Relaxed structures from a DFT study of these cases:
- a Si dangling bond (backed by two Si and one Ge) with P in place of the Si near the interface of HfO2/SiO2 on Si0.75Ge0.25(001) strained to Si
- a Si dangling bond (backed by two Si and one Ge) near the interface of HfO2/SiO2 on Si0.75Ge0.25(001) strained to Si

They can include metastable forms and reference structures, such as a clean host or a free molecule. Learned potentials proposed many of the starting structures, and made any amorphous part.

A periodic cell (Ge22H3Hf33O130PSi99, charge -2), relaxed in r2SCAN:
288
Lattice="10.8885 0 0 0 10.8885 0 1.0626 -0.3853 38.1647" pbc="T T T"
O 2.837 2.767 0.074
O 8.307 8.131 0.123
Si 4.042 3.864 0.246
Si 9.47 9.269 0.225
Si 1.593 1.747 0.347
Si 1.994 7.06 0.318
Si 4.067 9.386 0.309
Si 7.201 6.98 0.425
Si 7.494 1.8 0.518
Si 9.132 3.56 0.518
Si 0.237 8.135 1.519
Ge 2.821 0.055 1.562
Si 5.667 2.773 1.626
Si 8.507 0.049 1.655
Si 3.063 5.507 1.658
Ge 5.584 8.176 1.653
Ge 0.064 2.747 1.784
Ge 8.294 5.386 1.754
Si 4.289 1.371 2.959
Ge 1.552 4.208 3.021
Si 9.804 6.783 2.981
Si 1.512 9.519 2.99
Ge 7.016 9.609 2.997
Si 4.329 6.803 3.133
Si 9.762 1.286 3.196
Si 6.903 4.088 3.156
Si 5.601 0.038 4.389
Ge 2.926 2.727 4.374
Si 8.338 2.706 4.43
Ge 8.399 8.148 4.365
Si 2.905 8.197 4.379
Si 0.191 5.504 4.452
Si 5.641 5.474 4.527
Si 0.255 10.838 4.481
Si 1.58 1.36 5.821
Si 6.968 1.364 5.763
Si 4.253 4.1 5.798
Si 9.72 4.089 5.792
Si 7.033 6.823 5.843
Si 1.56 6.852 5.766
Si 4.272 9.545 5.787
Si 9.738 9.513 5.787
Ge 8.347 -0.004 7.136
Ge 5.602 2.708 7.147
Si 2.957 0.042 7.175
Si 11.085 2.724 7.161
Ge 2.897 5.476 7.162
Si 8.402 5.469 7.176
Ge 11.061 8.142 7.176
Si 5.645 8.182 7.171
Si 9.723 1.362 8.527
Ge 6.989 4.112 8.545
Si 4.284 1.368 8.595
Si 1.531 4.102 8.55
Si 4.31 6.801 8.552
Si 9.72 6.792 8.605
Si 6.998 9.528 8.562
Ge 1.558 9.563 8.553
Si 5.681 0.023 9.926
Si 11.01 -0.003 9.908
Ge 8.352 2.691 9.946
Si 2.939 2.794 9.895
Si 5.615 5.446 9.949
Si 11.087 5.443 9.948
Ge 2.954 8.157 9.945
Si 8.354 8.176 9.932
Si 1.534 1.397 11.113
Si 9.696 4.107 11.285
Si 1.555 6.798 11.331
Si 6.981 6.811 11.267
Si 4.363 9.546 11.271
Si 6.992 1.336 11.393
Si 4.298 4.09 11.384
Si 9.668 9.542 11.359
Ge 2.942 0.1 12.465
Ge 11.051 2.651 12.537
Si 2.973 5.538 12.711
Ge 8.32 5.464 12.68
Ge 5.669 8.163 12.708
Si 11.085 8.176 12.672
Si 8.31 -0.025 12.798
Si 5.642 2.683 12.785
Ge 1.572 4.053 13.882
Si 1.633 9.614 13.852
Si 4.273 1.225 14.089
Si 9.752 1.316 14.058
Si 9.722 6.849 14.065
Si 6.969 4.091 14.157
Si 4.243 6.933 14.187
Ge 6.946 9.514 14.326
Si 2.653 2.467 15.222
Si 10.909 5.206 15.21
Si 0.531 0.18 15.284
Si 8.705 2.971 15.309
Si 3.302 8.85 15.294
Si 5.836 5.758 15.44
P 5.028 10.443 15.487
Si 8.232 7.843 15.621
O 1.541 1.384 15.749
O 9.813 4.099 15.802
O 7.064 6.738 15.903
H 0.787 5.824 16.315
O 3.083 3.272 16.573
O 8.178 2.192 16.654
O 11.187 10.243 16.697
O 2.532 8.722 16.782
O 5.118 5.394 16.866
O 8.907 8.066 17.117
Si 1.303 9.371 17.646
Si 2.605 3.357 18.112
O 6.482 3.54 18.062
Si 7.867 2.704 18.152
O 1.08 3.955 18.231
O 10.049 5.895 18.16
Si 5.318 4.641 18.269
Si 9.818 7.49 18.336
O 11.264 8.221 18.323
O 9.235 3.453 18.652
O 2.696 1.887 18.754
O 3.831 4.205 18.789
Si 10.514 4.472 18.8
O 1.95 10.254 18.845
O 7.468 1.487 19.118
O 5.944 5.565 19.45
Si 2.076 0.743 19.692
O 9.053 7.737 19.779
O 0.578 1.273 20.063
O 6.68 10.056 20.133
Si 7.547 0.53 20.402
O 10.734 4.712 20.377
O 9.144 0.237 20.588
O 2.934 0.559 21.046
Si 6.388 5.171 20.96
Si 10.395 1.02 21.218
O 7.833 4.515 21.234
Si 9.212 7.975 21.377
Hf 6.002 8.784 21.459
O 5.286 4.14 21.597
O 6.384 6.64 21.671
O 7.099 1.193 21.798
O 3.256 5.738 21.84
O 10.375 8.938 21.759
Hf 9.723 4.449 21.985
O 4.148 8.213 22.025
O 10.029 2.403 22.06
O 9.329 6.563 22.231
O 7.865 8.548 22.195
O 2.853 3.128 22.332
O 1.552 7.678 22.32
Si 3.896 4.345 22.363
O 11.037 0.266 22.504
Si 3.019 7.172 22.534
O 5.427 10.243 22.727
Hf 3.157 1.026 22.965
O 11.291 4.796 23.307
Hf 0.7 9.223 23.292
O 2.59 9.94 23.443
Hf 7.583 6.623 23.488
Hf 6.604 0.831 23.69
O 4.937 1.944 23.714
O 1.581 1.801 23.898
O 3.851 4.573 24.024
O 6.466 4.999 23.985
Hf 10.433 1.527 24.123
O 8.856 4.856 24.11
O 8.412 1.979 24.164
O 3.353 7.195 24.207
O 5.885 7.604 24.195
Hf 1.848 3.808 24.341
Hf 4.442 9.191 24.289
O 11.461 7.819 24.824
Hf 10.43 6.02 24.892
O 8.729 7.446 24.941
O 10.642 10.59 24.902
O 6.21 10.135 25.06
O 3.713 0.331 25.199
Hf 7.492 3.593 25.173
Hf 5.04 5.92 25.151
O 10.991 3.065 25.423
O 1.379 5.474 25.623
O 6.578 1.668 25.7
Hf 4.52 2.196 25.838
O 2.695 3.014 26.084
O 5.585 4.015 26.111
Hf 2.151 7.311 26.179
O 3.714 8.757 26.192
O 6.695 6.277 26.483
O 3.755 6.018 26.675
O 8.591 9.773 26.683
O 9.794 5.994 26.768
Hf 6.776 -0.246 26.924
Hf 8.294 7.597 26.938
O 1.451 0.77 27.024
O 1.276 9.114 27.032
Hf 10.51 10.41 26.954
O 7.995 3.756 27.063
Hf 3.03 10.474 27.054
O 9.922 1.447 27.198
Hf 0.935 2.707 27.32
O 4.715 0.898 27.505
O 6.517 8.793 27.728
Hf 6.504 4.917 28.047
O 1.933 6.895 28.236
O 9.972 7.951 28.174
O 7.27 1.131 28.355
O 10.383 3.912 28.366
Hf 8.869 2.491 28.532
O 2.225 3.793 28.493
O 4.883 3.716 28.658
Hf 3.385 5.463 28.662
O 8.022 6.17 28.707
Hf 9.953 5.855 28.901
O 5.222 6.4 29.01
O 2.76 9.716 29.031
O 10.613 10.331 29.043
Hf 0.831 8.51 29.139
Hf 5.585 1.887 29.33
O 0.916 1.866 29.519
Hf 5.767 8.328 29.548
O 7.289 3.469 29.556
O 5.406 10.48 29.808
O 3.721 1.504 30.043
O 11.054 6.938 30.277
O 9.268 1.877 30.433
Hf 2.353 2.967 30.362
O 2.891 5.119 30.55
O 7.378 8.199 30.538
Hf 10.892 0.488 30.747
Hf 3.605 10.36 30.673
O 9.529 4.657 30.904
O 4.402 8.471 31.055
O 0.909 9.357 31.055
O 5.842 2.505 31.391
Hf 7.915 3.237 31.545
O 1.945 0.851 31.76
O 1.048 3.679 31.819
Si 10.566 4.493 32.122
Si 7.703 8.401 32.106
O 3.497 3.377 32.231
O 7.067 4.927 32.231
Hf 11.156 7.864 32.307
O 9.872 0.095 32.442
O 2.382 7.208 32.425
O 9.164 7.839 32.373
O 7.455 9.949 32.476
Hf 2.502 5.178 32.622
Si 4.83 2.598 32.671
O 7.795 1.704 32.786
O 11.225 5.806 32.783
O 6.494 7.587 32.924
O 3.207 9.833 32.863
O 4.259 1.112 33.037
Si 8.399 0.247 33.086
Si 2.745 0.472 33.148
O 4.718 5.939 33.099
Hf 4.044 7.946 33.122
O 9.75 3.578 33.225
Si 6.368 5.932 33.251
O 5.433 3.314 34.009
O 11.182 8.718 34.098
O 1.919 0.778 34.464
O 2.437 5.185 34.584
O 8.252 0.061 34.708
O 7.178 5.827 34.663
Si 9.97 3.426 34.889
O 3.408 7.597 34.978
O 11.5 2.876 35.217
O 8.776 2.497 35.42
O 9.628 4.906 35.426
O 9.247 7.459 35.399
O 3.478 2.536 35.479
Si 5.105 2.793 35.541
Si 10.746 8.13 35.532
Si 1.948 1.953 35.596
Si 8.478 6.051 35.63
Si 2.432 6.434 35.611
Si 7.795 1.23 35.73
O 6.183 1.557 35.665
O 11.809 6.96 35.871
O 5.438 3.783 36.793
O 10.81 9.196 36.784
O 1.856 1.256 37.052
O 2.834 5.863 37.078
O 7.861 5.973 37.126
O 8.114 0.762 37.229
H 5.782 9.573 37.264
H 10.682 3.605 37.356
O 4.014 7.906 37.982

A periodic cell (Ge22H3Hf33O130PSi99, charge -1, net moment 1 μB), relaxed in r2SCAN:
288
Lattice="10.8885 0 0 0 10.8885 0 1.0626 -0.3853 38.1647" pbc="T T T"
O 2.836 2.767 0.072
O 8.306 8.134 0.12
Si 4.042 3.864 0.24
Si 9.47 9.271 0.219
Si 1.591 1.75 0.341
Si 1.992 7.061 0.312
Si 4.064 9.388 0.298
Si 7.2 6.982 0.417
Si 7.495 1.802 0.508
Si 9.133 3.567 0.506
Si 0.236 8.137 1.514
Ge 2.819 0.057 1.555
Si 5.667 2.773 1.622
Ge 5.582 8.179 1.644
Si 8.506 0.05 1.65
Ge 8.294 5.389 1.748
Si 3.062 5.507 1.653
Ge 0.062 2.752 1.778
Si 4.286 1.373 2.953
Ge 1.55 4.211 3.014
Si 9.801 6.787 2.976
Si 1.512 9.522 2.985
Ge 7.013 9.612 2.988
Si 6.904 4.091 3.149
Si 4.329 6.805 3.126
Si 9.76 1.29 3.189
Si 5.6 0.039 4.385
Ge 2.924 2.731 4.37
Si 8.337 2.71 4.431
Si 0.191 5.507 4.447
Si 2.904 8.2 4.377
Ge 8.396 8.154 4.361
Si 5.64 5.474 4.524
Si 0.251 10.841 4.479
Si 1.578 1.364 5.817
Si 6.966 1.366 5.76
Si 4.25 4.103 5.794
Si 9.722 4.093 5.79
Si 7.032 6.827 5.838
Si 1.558 6.855 5.763
Si 4.272 9.546 5.784
Si 9.734 9.517 5.784
Ge 8.344 0 7.137
Ge 5.601 2.712 7.147
Si 2.954 0.044 7.174
Si 11.085 2.729 7.163
Ge 2.895 5.479 7.162
Si 8.4 5.472 7.176
Ge 11.06 8.145 7.174
Si 5.644 8.186 7.172
Si 9.721 1.367 8.529
Ge 6.988 4.115 8.544
Si 4.282 1.371 8.594
Si 1.531 4.106 8.551
Si 4.307 6.805 8.553
Si 9.718 6.796 8.604
Si 6.997 9.532 8.563
Ge 1.555 9.566 8.551
Si 5.679 0.026 9.927
Si 11.01 0 9.912
Ge 8.349 2.697 9.949
Si 2.938 2.798 9.898
Si 11.085 5.446 9.95
Ge 2.95 8.162 9.947
Si 8.353 8.18 9.935
Si 5.614 5.448 9.95
Si 1.533 1.401 11.116
Si 9.694 4.111 11.287
Si 1.552 6.802 11.332
Si 6.98 6.814 11.269
Si 4.359 9.55 11.272
Si 6.988 1.341 11.394
Si 4.296 4.094 11.385
Si 9.668 9.544 11.363
Ge 2.941 0.105 12.47
Ge 11.049 2.655 12.542
Si 2.969 5.541 12.714
Ge 8.319 5.469 12.686
Ge 5.667 8.168 12.71
Si 11.083 8.18 12.678
Si 8.306 -0.019 12.803
Si 5.64 2.688 12.789
Ge 1.569 4.058 13.888
Si 1.632 9.618 13.855
Si 4.274 1.228 14.094
Si 9.749 1.321 14.062
Si 9.719 6.856 14.071
Si 6.967 4.096 14.16
Si 4.242 6.934 14.188
Ge 6.938 9.521 14.329
Si 2.652 2.471 15.229
Si 10.907 5.212 15.218
Si 0.529 0.185 15.287
Si 8.703 2.976 15.315
Si 3.301 8.85 15.297
Si 5.834 5.761 15.443
P 5.029 10.446 15.495
Si 8.225 7.851 15.627
O 1.542 1.386 15.755
O 9.81 4.105 15.808
O 7.061 6.742 15.907
H 0.785 5.83 16.323
O 3.082 3.281 16.576
O 8.174 2.199 16.659
O 11.181 10.245 16.696
O 2.526 8.723 16.782
O 5.113 5.399 16.868
O 8.9 8.076 17.122
Si 1.297 9.372 17.644
Si 2.602 3.369 18.113
O 6.481 3.55 18.072
Si 7.865 2.714 18.156
O 1.077 3.967 18.229
O 10.04 5.904 18.165
Si 5.314 4.65 18.271
Si 9.812 7.499 18.339
O 11.258 8.228 18.329
O 9.234 3.46 18.659
O 2.687 1.898 18.756
O 3.828 4.213 18.794
Si 10.511 4.481 18.798
O 1.949 10.259 18.838
O 7.47 1.496 19.123
O 5.94 5.579 19.45
Si 2.064 0.748 19.68
O 9.047 7.75 19.784
O 0.563 1.274 20.052
O 6.67 10.071 20.144
Si 7.536 0.547 20.41
O 10.736 4.722 20.376
O 9.128 0.247 20.618
O 2.92 0.562 21.037
Si 6.385 5.183 20.957
Si 10.393 1.028 21.219
O 7.831 4.531 21.237
Si 9.208 7.987 21.38
Hf 6.001 8.793 21.461
O 5.285 4.15 21.595
O 6.379 6.652 21.671
O 7.072 1.216 21.801
O 3.253 5.752 21.828
O 10.366 8.953 21.769
Hf 9.722 4.46 21.978
O 4.149 8.226 22.048
O 10.032 2.412 22.066
O 9.328 6.574 22.234
O 7.858 8.558 22.202
O 2.85 3.137 22.326
O 1.55 7.691 22.319
Si 3.89 4.358 22.351
O 11.054 0.28 22.501
Si 3.015 7.179 22.534
O 5.407 10.263 22.733
Hf 3.145 1.029 22.943
O 11.292 4.807 23.306
Hf 0.698 9.232 23.294
Hf 7.583 6.627 23.484
O 2.591 9.95 23.452
Hf 6.583 0.844 23.688
O 4.905 1.948 23.735
O 1.592 1.81 23.899
O 3.843 4.59 24.011
O 6.469 5.001 23.981
Hf 10.436 1.536 24.118
O 8.859 4.859 24.11
O 8.41 1.975 24.166
O 3.348 7.199 24.209
O 5.883 7.606 24.202
Hf 1.847 3.823 24.334
Hf 4.444 9.188 24.285
O 11.462 7.824 24.826
Hf 10.429 6.027 24.891
O 8.727 7.445 24.943
O 10.638 10.598 24.897
Hf 5.041 5.917 25.145
O 6.219 10.142 25.052
O 3.716 0.33 25.22
Hf 7.502 3.6 25.172
O 10.997 3.068 25.42
O 1.379 5.475 25.626
O 6.579 1.668 25.701
Hf 4.536 2.191 25.869
O 2.713 3.009 26.065
O 5.587 4.007 26.095
Hf 2.156 7.311 26.174
O 3.716 8.764 26.19
O 6.698 6.269 26.485
O 3.759 6.016 26.67
O 8.601 9.765 26.681
O 9.789 5.991 26.766
Hf 6.812 -0.248 26.916
Hf 8.297 7.582 26.939
O 1.456 0.769 27.013
O 1.281 9.114 27.031
Hf 10.521 10.413 26.952
O 7.995 3.752 27.064
Hf 3.023 10.468 27.064
O 9.924 1.446 27.195
Hf 0.939 2.708 27.318
O 4.697 0.888 27.512
O 6.497 8.811 27.719
Hf 6.508 4.91 28.051
O 1.943 6.897 28.232
O 9.973 7.941 28.177
O 7.266 1.129 28.35
O 10.388 3.909 28.36
Hf 8.875 2.49 28.538
O 2.237 3.785 28.482
O 4.899 3.676 28.625
Hf 3.381 5.463 28.657
O 8.022 6.167 28.707
Hf 9.954 5.85 28.909
O 5.223 6.387 29.008
O 2.769 9.715 29.031
O 10.617 10.328 29.035
Hf 0.832 8.505 29.14
Hf 5.594 1.877 29.358
O 0.919 1.862 29.509
Hf 5.763 8.325 29.549
O 7.297 3.464 29.561
O 5.41 10.483 29.82
O 3.724 1.503 30.05
O 11.064 6.93 30.273
O 9.274 1.874 30.432
Hf 2.352 2.964 30.361
O 2.899 5.108 30.541
O 7.378 8.197 30.528
Hf 10.896 0.483 30.746
Hf 3.607 10.359 30.682
O 9.534 4.659 30.895
O 4.401 8.466 31.049
O 0.911 9.354 31.049
O 5.845 2.502 31.395
Hf 7.923 3.237 31.555
O 1.943 0.849 31.758
O 1.048 3.679 31.813
Si 10.569 4.495 32.116
Si 7.705 8.395 32.098
O 3.496 3.373 32.229
O 7.066 4.923 32.227
Hf 11.158 7.863 32.309
O 9.875 0.088 32.436
O 2.386 7.205 32.419
O 9.166 7.832 32.36
O 7.458 9.943 32.469
Hf 2.506 5.176 32.623
Si 4.828 2.595 32.674
O 7.797 1.696 32.781
O 11.228 5.805 32.781
O 6.493 7.583 32.913
O 3.204 9.83 32.859
O 4.257 1.107 33.033
Si 8.401 0.239 33.083
Si 2.742 0.469 33.149
O 4.717 5.936 33.095
Hf 4.046 7.943 33.124
O 9.745 3.579 33.212
Si 6.367 5.929 33.247
O 5.433 3.312 34.007
O 11.182 8.718 34.095
O 1.916 0.775 34.463
O 2.435 5.183 34.581
O 8.252 0.056 34.704
O 7.175 5.828 34.659
Si 9.967 3.425 34.88
O 3.406 7.593 34.975
O 11.497 2.876 35.206
O 8.773 2.495 35.408
O 9.626 4.905 35.414
O 9.246 7.459 35.392
O 3.477 2.535 35.473
Si 5.104 2.79 35.54
Si 10.744 8.13 35.53
Si 1.945 1.954 35.591
Si 8.477 6.051 35.623
Si 2.429 6.432 35.609
Si 7.794 1.228 35.722
O 6.181 1.553 35.66
O 11.807 6.96 35.867
O 5.438 3.781 36.789
O 10.809 9.198 36.778
O 1.85 1.262 37.048
O 2.832 5.86 37.075
O 7.862 5.973 37.12
O 8.116 0.764 37.222
H 10.684 3.611 37.345
H 5.778 9.575 37.253
O 4.012 7.907 37.975

A periodic cell (Ge22H3Hf33O130PSi99), relaxed in r2SCAN:
288
Lattice="10.8885 0 0 0 10.8885 0 1.0626 -0.3853 38.1647" pbc="T T T"
O 2.837 2.766 0.085
O 8.305 8.136 0.132
Si 4.044 3.862 0.228
Si 9.472 9.27 0.205
Si 1.588 1.749 0.33
Si 1.992 7.056 0.297
Si 4.062 9.39 0.283
Si 7.2 6.98 0.404
Si 7.497 1.802 0.49
Si 9.136 3.571 0.489
Ge 2.819 0.057 1.544
Si 0.237 8.136 1.504
Si 8.508 0.051 1.639
Si 5.671 2.772 1.613
Si 3.064 5.506 1.643
Ge 5.581 8.179 1.631
Ge 8.296 5.389 1.737
Ge 0.06 2.753 1.768
Si 4.286 1.373 2.942
Ge 1.549 4.21 3
Si 9.8 6.789 2.966
Si 1.512 9.522 2.973
Ge 7.01 9.612 2.971
Si 6.908 4.09 3.138
Si 4.328 6.807 3.113
Si 9.758 1.293 3.179
Si 5.603 0.037 4.377
Ge 2.923 2.734 4.36
Si 8.337 2.712 4.432
Si 0.193 5.505 4.438
Si 2.904 8.2 4.372
Ge 8.392 8.159 4.35
Si 0.249 -0.046 4.473
Si 5.642 5.472 4.517
Si 1.578 1.367 5.808
Si 6.965 1.364 5.754
Si 4.249 4.103 5.786
Si 9.725 4.095 5.785
Si 7.032 6.83 5.827
Si 1.558 6.853 5.756
Si 4.274 9.546 5.777
Si 9.731 9.519 5.776
Ge 8.344 0.001 7.139
Ge 5.601 2.714 7.145
Si 2.953 0.043 7.173
Si 0.199 2.731 7.166
Ge 2.895 5.48 7.161
Si 8.399 5.472 7.176
Ge 11.059 8.146 7.17
Si 5.646 8.189 7.173
Si 9.72 1.37 8.53
Ge 6.987 4.115 8.542
Ge 1.551 9.566 8.547
Si 4.281 1.373 8.592
Si 1.533 4.108 8.552
Si 4.305 6.808 8.553
Si 9.717 6.8 8.602
Si 6.999 9.534 8.565
Si 5.679 0.028 9.934
Si 11.014 0 9.918
Si 2.937 2.799 9.907
Si 8.352 8.181 9.946
Ge 8.347 2.702 9.955
Si 5.617 5.448 9.955
Si 11.085 5.448 9.957
Ge 2.946 8.169 9.951
Si 1.534 1.402 11.126
Si 9.694 4.112 11.295
Si 1.552 6.805 11.336
Si 6.982 6.812 11.279
Si 4.356 9.555 11.277
Si 6.986 1.346 11.4
Si 4.296 4.098 11.39
Si 9.673 9.541 11.371
Ge 2.942 0.107 12.487
Ge 11.05 2.658 12.555
Si 2.967 5.542 12.724
Ge 8.319 5.469 12.703
Ge 5.665 8.17 12.72
Si 11.087 8.18 12.692
Si 8.303 -0.017 12.815
Si 5.643 2.694 12.803
Ge 1.568 4.06 13.9
Si 1.632 9.62 13.867
Si 4.279 1.231 14.107
Si 9.748 1.323 14.073
Si 9.72 6.86 14.086
Si 6.967 4.097 14.178
Si 4.243 6.933 14.196
Ge 6.932 9.524 14.338
Si 2.654 2.475 15.247
Si 10.911 5.216 15.24
Si 0.527 0.184 15.303
Si 8.702 2.973 15.335
Si 3.301 8.849 15.313
Si 5.83 5.762 15.463
P 5.037 10.448 15.511
Si 8.222 7.856 15.647
O 1.545 1.384 15.757
O 9.81 4.106 15.808
O 7.06 6.744 15.909
H 0.794 5.832 16.34
O 3.078 3.289 16.586
O 8.179 2.19 16.671
O 11.181 10.241 16.703
O 2.528 8.728 16.789
O 5.1 5.412 16.879
O 8.901 8.082 17.13
Si 1.297 9.372 17.66
O 6.478 3.556 18.044
Si 2.597 3.372 18.129
Si 7.859 2.717 18.168
O 1.072 3.97 18.231
O 10.036 5.904 18.158
Si 5.312 4.651 18.281
O 11.259 8.222 18.331
Si 9.811 7.497 18.352
O 9.229 3.466 18.659
O 2.684 1.896 18.754
O 3.827 4.214 18.802
Si 10.507 4.485 18.809
O 1.949 10.261 18.844
O 7.449 1.509 19.134
O 5.949 5.576 19.451
Si 2.063 0.751 19.69
O 9.043 7.749 19.787
O 0.563 1.277 20.053
O 6.667 10.074 20.145
Si 7.53 0.55 20.417
O 10.735 4.731 20.38
O 9.125 0.257 20.607
O 2.923 0.562 21.04
Si 6.388 5.186 20.964
Si 10.389 1.032 21.22
O 7.834 4.532 21.236
Si 9.207 7.992 21.386
Hf 6 8.799 21.47
O 5.286 4.153 21.594
O 6.383 6.659 21.669
O 7.073 1.215 21.809
O 3.253 5.754 21.823
O 10.371 8.958 21.757
Hf 9.721 4.463 21.987
O 4.149 8.228 22.045
O 10.03 2.416 22.064
O 9.328 6.579 22.236
O 7.861 8.567 22.206
O 2.853 3.137 22.325
Si 3.89 4.361 22.35
O 1.55 7.693 22.315
O 11.047 0.281 22.5
Si 3.014 7.181 22.531
O 5.396 10.273 22.737
Hf 3.147 1.03 22.949
O 11.295 4.811 23.305
Hf 0.697 9.232 23.291
Hf 7.584 6.633 23.488
O 2.588 9.951 23.453
Hf 6.578 0.847 23.696
O 4.902 1.953 23.744
O 1.592 1.811 23.897
O 3.842 4.595 24.008
O 6.472 5.005 23.977
Hf 10.435 1.537 24.12
O 8.861 4.86 24.107
O 8.409 1.977 24.168
O 3.348 7.202 24.207
O 5.883 7.611 24.199
Hf 1.848 3.825 24.333
Hf 4.441 9.188 24.286
O 11.463 7.823 24.823
Hf 10.431 6.027 24.893
O 8.73 7.447 24.945
O 10.637 10.598 24.895
Hf 5.041 5.918 25.142
O 6.22 10.142 25.052
O 3.716 0.333 25.22
Hf 7.504 3.602 25.171
O 10.999 3.07 25.418
O 1.38 5.475 25.627
O 6.581 1.666 25.707
Hf 4.542 2.193 25.882
O 2.717 3.006 26.06
O 5.589 4.007 26.088
Hf 2.157 7.311 26.17
O 3.716 8.767 26.189
O 6.699 6.266 26.482
O 3.76 6.016 26.667
O 8.603 9.762 26.681
O 9.788 5.987 26.767
Hf 6.819 -0.253 26.917
Hf 8.298 7.579 26.941
Hf 10.522 10.413 26.949
O 1.455 0.769 27.009
O 1.281 9.113 27.029
O 7.996 3.75 27.064
Hf 3.02 10.467 27.064
O 9.923 1.445 27.191
Hf 0.938 2.708 27.315
O 4.691 0.882 27.513
O 6.494 8.808 27.716
Hf 6.508 4.907 28.048
O 1.944 6.895 28.23
O 9.973 7.936 28.179
O 7.266 1.124 28.35
O 10.388 3.906 28.36
Hf 8.875 2.487 28.536
O 2.239 3.781 28.478
O 4.903 3.658 28.608
Hf 3.377 5.462 28.651
O 8.021 6.164 28.706
Hf 9.953 5.846 28.909
O 5.222 6.379 29.006
O 2.769 9.712 29.027
O 10.617 10.325 29.032
Hf 0.832 8.503 29.137
Hf 5.596 1.871 29.361
O 0.92 1.858 29.506
Hf 5.763 8.318 29.546
O 7.296 3.46 29.561
O 5.408 10.475 29.818
O 3.726 1.498 30.054
O 11.065 6.928 30.273
O 9.274 1.871 30.431
Hf 2.353 2.959 30.358
O 2.903 5.102 30.538
O 7.378 8.193 30.525
Hf 10.895 0.48 30.743
Hf 3.605 10.353 30.678
O 9.532 4.657 30.893
O 4.4 8.46 31.047
O 0.913 9.351 31.046
O 5.846 2.496 31.396
Hf 7.924 3.233 31.551
O 1.943 0.846 31.758
O 1.049 3.679 31.809
Si 10.569 4.494 32.111
Si 7.704 8.393 32.095
O 3.495 3.369 32.229
O 7.067 4.919 32.226
Hf 11.157 7.859 32.3
O 9.875 0.082 32.434
O 2.385 7.202 32.417
O 9.165 7.832 32.362
O 7.455 9.941 32.466
Hf 2.506 5.174 32.614
Si 4.827 2.591 32.671
O 7.799 1.695 32.785
O 11.226 5.803 32.78
O 6.492 7.58 32.91
O 3.206 9.827 32.858
O 4.257 1.106 33.041
Si 8.401 0.235 33.077
Si 2.743 0.465 33.146
O 4.716 5.932 33.093
Hf 4.046 7.94 33.117
O 9.746 3.575 33.209
Si 6.365 5.927 33.241
O 5.433 3.311 34.005
O 11.189 8.711 34.092
O 1.917 0.771 34.463
O 2.43 5.176 34.577
O 8.254 0.051 34.7
O 7.175 5.826 34.656
Si 9.967 3.422 34.871
O 3.407 7.589 34.974
O 11.495 2.874 35.208
O 8.776 2.493 35.412
O 9.628 4.901 35.414
O 9.249 7.457 35.397
O 3.477 2.532 35.482
Si 5.104 2.786 35.531
Si 10.748 8.124 35.521
Si 1.945 1.953 35.583
Si 8.479 6.047 35.612
Si 2.429 6.427 35.599
Si 7.794 1.225 35.71
O 6.182 1.552 35.663
O 11.81 6.959 35.88
O 5.438 3.778 36.785
O 10.807 9.197 36.773
O 1.847 1.263 37.046
O 2.836 5.852 37.069
O 7.864 5.97 37.114
O 8.115 0.76 37.214
H 5.777 9.578 37.241
H 10.699 3.623 37.337
O 4.009 7.908 37.973
